Relaxed point defects in PdS (P42/m)

Each is one defect in a periodic cell, named by the atoms that it adds and removes. Nearby atoms may have rearranged, and its site needn't be the most stable one. Unless it was free, the lattice is the bulk crystal's, which may come from another functional.

One interstitial Cu atom (CuPd32S32, charge +3, atomic moments summing to 1.8 μB), loosely relaxed in r2SCAN:
65
Lattice="6.4741 6.4741 -6.6358 6.4741 -6.4741 -6.6358 -6.4741 6.4741 -6.6358" pbc="T T T"
Pd 8.135 3.408 -16.565
Pd 3.253 6.468 -16.591
S 1.995 5.226 -15.074
S 4.522 7.67 -15.078
S 7.684 1.959 -14.774
S 5.231 4.485 -14.784
Pd 3.016 1.728 -13.296
Pd 9.485 1.665 -13.268
Pd 6.459 3.233 -13.263
Pd 0.004 3.267 -13.252
Pd 3.442 4.823 -13.266
Pd 0.113 9.738 -13.296
Pd 3.075 7.971 -13.246
Cu 3.84 -0.658 -12.427
S 7.733 1.997 -11.764
S 5.229 4.517 -11.757
S -1.215 10.981 -11.785
S 1.243 2.018 -11.738
S -1.255 4.495 -11.734
S 1.29 8.438 -11.748
Pd -0.004 0.033 -11.619
Pd 6.525 0.003 -11.559
Pd 0.012 6.482 -11.62
S 8.507 -1.243 -11.473
S 4.5 1.329 -11.484
S 10.945 1.26 -11.481
S 1.992 5.225 -11.46
S 1.919 -1.253 -11.399
S 4.502 7.697 -11.423
Pd 8.156 -3.017 -9.963
Pd 8.142 3.496 -10.024
Pd -1.638 9.545 -9.981
Pd 3.211 0.049 -9.924
Pd -1.681 3.017 -9.95
Pd 4.792 3.09 -9.929
Pd 1.66 3.457 -9.94
Pd 3.211 6.471 -9.926
S -2.02 7.772 -8.477
S 2.01 -1.274 -8.427
S 4.495 1.291 -8.432
S 1.947 5.223 -8.409
S 4.433 7.738 -8.41
Pd 0.024 -0.02 -8.282
Pd 6.476 0.011 -8.312
Pd -0.091 6.46 -8.269
S 7.694 -4.438 -8.156
S 1.234 1.998 -8.151
S 7.777 1.977 -8.192
S 5.246 -1.98 -8.138
S -1.34 4.427 -8.147
S 5.248 4.504 -8.143
Pd -3.573 4.057 -7.281
Pd 3.462 -1.674 -6.653
Pd 3.041 1.719 -6.663
Pd -0.06 3.221 -6.63
Pd 3.452 4.812 -6.642
S 1.265 2.015 -5.143
Pd 0.005 0.02 -5.027
S -1.083 4.438 -4.983
S 2.003 -1.212 -4.923
S 4.541 1.328 -4.911
Pd 3.255 0.109 -3.429
Pd -1.648 3.024 -3.27
S 1.893 -1.069 -2.077
Pd -0.043 0.058 -1.658

One interstitial Cu atom (CuPd32S32, charge +2, atomic moments summing to 0.9 μB), loosely relaxed in r2SCAN:
65
Lattice="6.4741 6.4741 -6.6358 6.4741 -6.4741 -6.6358 -6.4741 6.4741 -6.6358" pbc="T T T"
Pd 6.441 6.506 -18.196
Pd 8.104 3.431 -16.559
Pd 3.255 6.469 -16.589
S 1.996 5.224 -15.07
S 4.519 7.677 -15.077
S 7.685 1.96 -14.782
S 5.225 4.485 -14.783
Pd 3.018 1.721 -13.289
Pd 9.477 1.678 -13.274
Pd 6.456 3.231 -13.267
Pd 3.441 4.824 -13.262
Pd 0.105 9.735 -13.298
Pd 0.002 3.264 -13.247
Pd 3.069 7.973 -13.249
Cu 3.845 -0.666 -12.448
S 7.735 2.003 -11.768
S 5.226 4.511 -11.754
S -1.217 10.975 -11.774
S 1.239 2.01 -11.731
S -1.256 4.501 -11.738
S 1.286 8.449 -11.744
Pd 6.555 0.005 -11.553
Pd 0.012 6.487 -11.617
S 8.516 -1.249 -11.467
S 4.507 1.306 -11.48
S 10.931 1.271 -11.491
S 1.991 5.226 -11.455
S 1.891 -1.252 -11.422
S 4.498 7.703 -11.428
Pd 8.157 -3.021 -9.955
Pd -1.673 3.018 -9.958
Pd 8.146 3.495 -10.035
Pd -1.643 9.538 -9.976
Pd 3.212 0.041 -9.929
Pd 4.796 3.08 -9.928
Pd 1.664 3.454 -9.937
Pd 3.217 6.473 -9.926
S -2.019 7.76 -8.472
S 2.007 -1.265 -8.431
S 4.492 1.284 -8.431
S 1.957 5.225 -8.408
S 4.439 7.742 -8.413
Pd 0.019 -0.018 -8.289
Pd 6.477 0.011 -8.318
Pd -0.076 6.461 -8.276
S 7.772 1.984 -8.195
S -1.326 4.43 -8.158
S 7.698 -4.442 -8.147
S 5.248 -1.98 -8.141
S 1.235 1.995 -8.149
S 5.249 4.502 -8.142
Pd -3.537 4.057 -7.283
Pd 3.457 -1.673 -6.659
Pd 3.041 1.713 -6.658
Pd -0.045 3.229 -6.631
Pd 3.458 4.81 -6.637
S 1.262 2.014 -5.137
Pd 0 0.021 -5.038
S -1.085 4.457 -4.994
S 1.998 -1.21 -4.928
S 4.54 1.325 -4.905
Pd 3.249 0.103 -3.432
Pd -1.655 3.033 -3.279
S 1.901 -1.082 -2.067
Pd -0.038 0.056 -1.657

One interstitial Cu atom (CuPd72S72, charge +1), relaxed in r2SCAN:
145
Lattice="6.4741 -12.9482 0 12.9482 0 -6.6358 0 6.4741 13.2716" pbc="T T T"
S 14.199 -4.473 -5.121
S 11.685 -1.999 -5.125
Pd 12.943 -6.458 -4.978
Pd 12.926 -0.005 -4.977
S 17.417 -11.696 -4.845
S 14.93 -7.707 -4.838
Pd 17.738 -9.916 -3.32
Pd 14.617 -9.496 -3.334
Pd 9.707 -6.477 -3.315
Pd 16.181 -6.471 -3.32
Pd 11.271 -3.444 -3.32
Pd 8.154 -3.052 -3.331
Pd 14.615 -3.038 -3.315
Pd 9.72 -0.011 -3.334
S 10.858 -11.652 -1.914
Pd 6.523 -0.032 -1.888
S 8.462 -7.726 -1.798
S 14.938 -7.724 -1.806
S 10.954 -5.227 -1.804
S 8.507 -1.284 -1.832
S 10.956 1.239 -1.811
S 14.225 -10.967 -1.554
Pd 12.948 -6.475 -1.648
Pd 12.944 -0.006 -1.649
S 11.706 -8.468 -1.52
S 18.163 -8.474 -1.516
S 7.724 -4.483 -1.514
S 14.198 -4.486 -1.518
S 5.251 -1.991 -1.541
S 11.698 -1.999 -1.516
Pd 9.378 -11.2 -0.002
Pd 6.419 -9.691 0
Pd 12.987 -9.708 -0.002
Pd 9.919 -8.142 -0.002
Pd 16.381 -8.143 -0.002
Pd 3.035 -4.801 0.003
Pd 9.504 -4.82 -0.004
Pd 15.979 -4.818 -0.002
Pd 6.49 -3.224 0.003
Pd 12.949 -3.244 -0.002
Pd 9.921 -1.67 0.002
Pd 3.482 -1.611 0.005
Cu 5.326 0.929 0
Pd 9.509 1.633 -0.004
Pd 12.935 3.231 0.004
S 7.648 -10.937 1.534
S 11.708 -8.467 1.514
S 18.157 -8.47 1.514
S 5.197 -8.45 1.523
S 7.728 -4.484 1.516
S 14.199 -4.483 1.515
S 5.251 -1.995 1.55
S 11.705 -1.998 1.51
S 7.751 1.977 1.549
Pd 6.469 -6.47 1.644
Pd 12.947 -6.472 1.669
Pd 12.943 -0.003 1.658
S 8.459 -7.73 1.798
S 14.938 -7.724 1.8
S 4.481 -5.219 1.803
S 10.952 -5.228 1.794
S 17.424 -5.225 1.799
S 8.509 -1.282 1.838
S 1.987 -1.249 1.804
S 14.937 -1.246 1.808
S 10.954 1.24 1.805
Pd 6.52 -0.034 1.891
S 4.382 1.297 1.91
Pd 8.122 -9.504 3.326
Pd 9.705 -6.478 3.309
Pd 16.178 -6.472 3.314
Pd 4.799 -3.446 3.328
Pd 11.27 -3.442 3.309
Pd 8.155 -3.051 3.332
Pd 14.614 -3.03 3.315
Pd 9.724 -0.007 3.336
Pd 11.269 3.032 3.317
Pd 8.146 3.451 3.326
Pd 11.267 -9.881 3.354
Pd 3.194 -0.019 3.359
S 8.465 -7.723 4.834
S 14.933 -7.712 4.834
S 4.477 -5.233 4.837
S 10.944 -5.222 4.821
S 17.417 -5.229 4.827
S 8.459 -1.253 4.845
S 14.929 -1.247 4.834
S 10.956 1.259 4.843
S 1.974 -1.275 4.863
S 4.466 1.255 4.862
Pd 6.468 -6.483 4.972
Pd 12.945 -6.462 4.98
Pd 6.466 0.004 4.986
Pd 12.946 0.004 4.981
S 11.702 -8.445 5.138
S 7.706 -4.49 5.123
S 14.193 -4.474 5.112
S 5.216 -1.991 5.127
S 11.689 -1.987 5.11
S 1.242 1.992 5.129
S 7.719 1.999 5.125
S 14.198 1.994 5.127
S 11.686 4.477 5.118
Pd 9.909 -8.137 6.636
Pd 9.493 -4.813 6.617
Pd 15.97 -4.814 6.626
Pd 6.466 -3.238 6.638
Pd 12.942 -3.232 6.623
Pd 3.439 -1.663 6.649
Pd 9.91 -1.655 6.635
Pd 16.371 -1.647 6.637
Pd 9.497 1.661 6.638
Pd 6.469 3.24 6.642
Pd 12.946 3.242 6.635
Pd 9.904 4.81 6.631
Pd 3.022 1.663 6.652
S 7.716 -4.486 8.148
S 14.191 -4.477 8.14
S 11.702 -1.972 8.129
S 7.714 1.981 8.148
S 5.22 -1.996 8.156
S 1.238 1.99 8.161
S 5.215 4.48 8.156
Pd 6.459 -6.479 8.283
Pd 12.938 -6.473 8.286
Pd 6.465 -0.004 8.292
S 8.437 -7.752 8.418
S 10.938 -5.221 8.406
S 8.464 -1.246 8.438
S 4.474 1.245 8.444
S 10.945 1.252 8.437
S 8.459 5.219 8.429
Pd 9.668 -6.497 9.914
Pd 11.26 -3.407 9.914
Pd 8.121 -3.026 9.947
Pd 4.793 -3.442 9.952
Pd 3.23 0.001 9.959
Pd 4.798 3.029 9.956
Pd 1.661 3.433 9.961
S 4.478 1.252 11.474
S 1.99 5.224 11.475
Pd 6.457 -6.48 11.606
Pd 6.471 0.004 11.603
S 7.646 -4.461 11.737
S 5.197 -1.975 11.747
